Relaxed structures: Sc2Rh5B2Ge

In Sc2Rh5B2Ge, one Ge atom in 4 was replaced by Si or As. All runs used one cell of 40 atoms, in which the atoms and the lattice relaxed.

Sc2Rh5B2Ge (P4/mbm), relaxed in r2SCAN+SOC:
{"group": "P4/mbm", "cell": {"a": 9.139, "c": 3.147}, "sites": [["B", "4g", 0.1239, 0.3761, 0], ["Ge", "2a", 0, 0, 0], ["Rh", "2c", 0, 0.5, 0.5], ["Rh", "8j", 0.0717, 0.2152, 0.5], ["Sc", "4g", 0.1743, 0.6743, 0]]}

Sc2Rh5B2Ge (P4/mbm), relaxed in HSEsol:
{"group": "P4/mbm", "cell": {"a": 9.05, "c": 3.107}, "sites": [["B", "4g", 0.1237, 0.3763, 0], ["Ge", "2a", 0, 0, 0], ["Rh", "2c", 0, 0.5, 0.5], ["Rh", "8j", 0.0716, 0.2147, 0.5], ["Sc", "4g", 0.1743, 0.6743, 0]]}

Si substituting for Ge in Sc2Rh5B2Ge (P4/mbm), 1 in 4, relaxed in r2SCAN:
{"group": "P4/m", "cell": {"a": 9.128, "c": 6.276}, "sites": [["B", "4j", 0.1244, 0.3769, 0], ["B", "4k", 0.1232, 0.3748, 0.5], ["Ge", "1b", 0, 0, 0.5], ["Ge", "1c", 0.5, 0.5, 0], ["Ge", "1d", 0.5, 0.5, 0.5], ["Rh", "4i", 0, 0.5, 0.2512], ["Rh", "8l", 0.0706, 0.2136, 0.2438], ["Rh", "8l", 0.2846, 0.4275, 0.2514], ["Sc", "4j", 0.1751, 0.6731, 0], ["Sc", "4k", 0.1723, 0.6771, 0.5], ["Si", "1a", 0, 0, 0]]}

Si substituting for Ge in Sc2Rh5B2Ge (P4/mbm), 1 in 4, relaxed in PBEsol:
{"group": "P4/m", "cell": {"a": 9.082, "c": 6.238}, "sites": [["B", "4j", 0.1242, 0.3772, 0], ["B", "4k", 0.1228, 0.3746, 0.5], ["Ge", "1b", 0, 0, 0.5], ["Ge", "1c", 0.5, 0.5, 0], ["Ge", "1d", 0.5, 0.5, 0.5], ["Rh", "4i", 0, 0.5, 0.2511], ["Rh", "8l", 0.0703, 0.2136, 0.2441], ["Rh", "8l", 0.2847, 0.4278, 0.2514], ["Sc", "4j", 0.1753, 0.6733, 0], ["Sc", "4k", 0.1727, 0.6769, 0.5], ["Si", "1a", 0, 0, 0]]}

Si substituting for Ge in Sc2Rh5B2Ge (P4/mbm), 1 in 4, relaxed in r2SCAN+SOC:
{"group": "P4/m", "cell": {"a": 9.127, "c": 6.278}, "sites": [["B", "4j", 0.1244, 0.3769, 0], ["B", "4k", 0.1232, 0.3748, 0.5], ["Ge", "1b", 0, 0, 0.5], ["Ge", "1c", 0.5, 0.5, 0], ["Ge", "1d", 0.5, 0.5, 0.5], ["Rh", "4i", 0, 0.5, 0.2512], ["Rh", "8l", 0.0706, 0.2136, 0.2438], ["Rh", "8l", 0.2846, 0.4275, 0.2514], ["Sc", "4j", 0.1751, 0.6731, 0], ["Sc", "4k", 0.1723, 0.6771, 0.5], ["Si", "1a", 0, 0, 0]]}

Si substituting for Ge in Sc2Rh5B2Ge (P4/mbm), 1 in 4, relaxed in HSE06:
{"group": "P4/m", "cell": {"a": 9.103, "c": 6.242}, "sites": [["B", "4j", 0.124, 0.3768, 0], ["B", "4k", 0.1231, 0.3751, 0.5], ["Ge", "1b", 0, 0, 0.5], ["Ge", "1c", 0.5, 0.5, 0], ["Ge", "1d", 0.5, 0.5, 0.5], ["Rh", "4i", 0, 0.5, 0.2509], ["Rh", "8l", 0.0706, 0.2135, 0.2445], ["Rh", "8l", 0.2849, 0.4275, 0.2511], ["Sc", "4j", 0.1749, 0.6734, 0], ["Sc", "4k", 0.1725, 0.6768, 0.5], ["Si", "1a", 0, 0, 0]]}

Si substituting for Ge in Sc2Rh5B2Ge (P4/mbm), 1 in 4, relaxed in HSEsol:
{"group": "P4/m", "cell": {"a": 9.04, "c": 6.198}, "sites": [["B", "4j", 0.124, 0.3769, 0], ["B", "4k", 0.1231, 0.3751, 0.5], ["Ge", "1b", 0, 0, 0.5], ["Ge", "1c", 0.5, 0.5, 0], ["Ge", "1d", 0.5, 0.5, 0.5], ["Rh", "4i", 0, 0.5, 0.2509], ["Rh", "8l", 0.0706, 0.2133, 0.2447], ["Rh", "8l", 0.2852, 0.4277, 0.2511], ["Sc", "4j", 0.1748, 0.6735, 0], ["Sc", "4k", 0.1726, 0.6767, 0.5], ["Si", "1a", 0, 0, 0]]}

As substituting for Ge in Sc2Rh5B2Ge (P4/mbm), 1 in 4, relaxed in r2SCAN:
{"group": "P4/m", "cell": {"a": 9.129, "c": 6.319}, "sites": [["As", "1a", 0, 0, 0], ["B", "4j", 0.1241, 0.3767, 0], ["B", "4k", 0.1235, 0.3753, 0.5], ["Ge", "1b", 0, 0, 0.5], ["Ge", "1c", 0.5, 0.5, 0], ["Ge", "1d", 0.5, 0.5, 0.5], ["Rh", "4i", 0, 0.5, 0.2501], ["Rh", "8l", 0.072, 0.2155, 0.2497], ["Rh", "8l", 0.2848, 0.4282, 0.2505], ["Sc", "4j", 0.1755, 0.6728, 0], ["Sc", "4k", 0.174, 0.6744, 0.5]]}

As substituting for Ge in Sc2Rh5B2Ge (P4/mbm), 1 in 4, relaxed in PBEsol:
{"group": "P4/m", "cell": {"a": 9.083, "c": 6.278}, "sites": [["As", "1a", 0, 0, 0], ["B", "4j", 0.1242, 0.3774, 0], ["B", "4k", 0.1232, 0.3753, 0.5], ["Ge", "1b", 0, 0, 0.5], ["Ge", "1c", 0.5, 0.5, 0], ["Ge", "1d", 0.5, 0.5, 0.5], ["Rh", "4i", 0, 0.5, 0.2504], ["Rh", "8l", 0.0716, 0.2154, 0.2486], ["Rh", "8l", 0.2848, 0.4285, 0.2508], ["Sc", "4j", 0.1758, 0.6729, 0], ["Sc", "4k", 0.1739, 0.675, 0.5]]}

As substituting for Ge in Sc2Rh5B2Ge (P4/mbm), 1 in 4, relaxed in r2SCAN+SOC:
{"group": "P4/m", "cell": {"a": 9.128, "c": 6.321}, "sites": [["As", "1a", 0, 0, 0], ["B", "4j", 0.1241, 0.3767, 0], ["B", "4k", 0.1235, 0.3753, 0.5], ["Ge", "1b", 0, 0, 0.5], ["Ge", "1c", 0.5, 0.5, 0], ["Ge", "1d", 0.5, 0.5, 0.5], ["Rh", "4i", 0, 0.5, 0.2501], ["Rh", "8l", 0.072, 0.2155, 0.2498], ["Rh", "8l", 0.2848, 0.4283, 0.2505], ["Sc", "4j", 0.1755, 0.6728, 0], ["Sc", "4k", 0.1741, 0.6743, 0.5]]}

As substituting for Ge in Sc2Rh5B2Ge (P4/mbm), 1 in 4, relaxed in HSE06:
{"group": "P4/m", "cell": {"a": 9.1, "c": 6.285}, "sites": [["As", "1a", 0, 0, 0], ["B", "4j", 0.124, 0.377, 0], ["B", "4k", 0.1234, 0.3755, 0.5], ["Ge", "1b", 0, 0, 0.5], ["Ge", "1c", 0.5, 0.5, 0], ["Ge", "1d", 0.5, 0.5, 0.5], ["Rh", "4i", 0, 0.5, 0.2503], ["Rh", "8l", 0.0718, 0.2149, 0.2494], ["Rh", "8l", 0.2849, 0.428, 0.2505], ["Sc", "4j", 0.1754, 0.6729, 0], ["Sc", "4k", 0.1742, 0.6743, 0.5]]}

As substituting for Ge in Sc2Rh5B2Ge (P4/mbm), 1 in 4, relaxed in HSEsol:
{"group": "P4/m", "cell": {"a": 9.035, "c": 6.243}, "sites": [["As", "1a", 0, 0, 0], ["B", "4j", 0.1241, 0.3772, 0], ["B", "4k", 0.1234, 0.3755, 0.5], ["Ge", "1b", 0, 0, 0.5], ["Ge", "1c", 0.5, 0.5, 0], ["Ge", "1d", 0.5, 0.5, 0.5], ["Rh", "4i", 0, 0.5, 0.2504], ["Rh", "8l", 0.0716, 0.2146, 0.249], ["Rh", "8l", 0.2852, 0.4281, 0.2506], ["Sc", "4j", 0.1755, 0.6729, 0], ["Sc", "4k", 0.1741, 0.6745, 0.5]]}
